Relaxed structures from a DFT study of gaseous Ti(NH2); name: amidotitanium

They can include metastable forms and fragments. An ion may have rearranged or come apart. Learned potentials proposed many of the starting structures.

The neutral form of Ti(NH2) (2 H, 1 N and 1 Ti atoms, quartet), relaxed in ωB97X-D3(BJ):
4
pbc="F F F"
Ti 0.486 -0.815 1.469
N -0.05 0.085 -0.155
H 0.239 -0.151 -1.098
H -0.675 0.881 -0.217

The cation of Ti(NH2) (2 H, 1 N and 1 Ti atoms, charge +1, triplet), relaxed in ωB97X-D3(BJ):
4
pbc="F F F"
Ti 0.476 -0.792 1.433
N -0.046 0.077 -0.141
H 0.273 -0.135 -1.082
H -0.703 0.85 -0.211

The anion of Ti(NH2) (2 H, 1 N and 1 Ti atoms, charge -1, triplet), relaxed in ωB97X-D3(BJ):
4
pbc="F F F"
Ti 0.502 -0.835 1.502
N -0.054 0.093 -0.165
H 0.264 -0.122 -1.105
H -0.713 0.863 -0.232
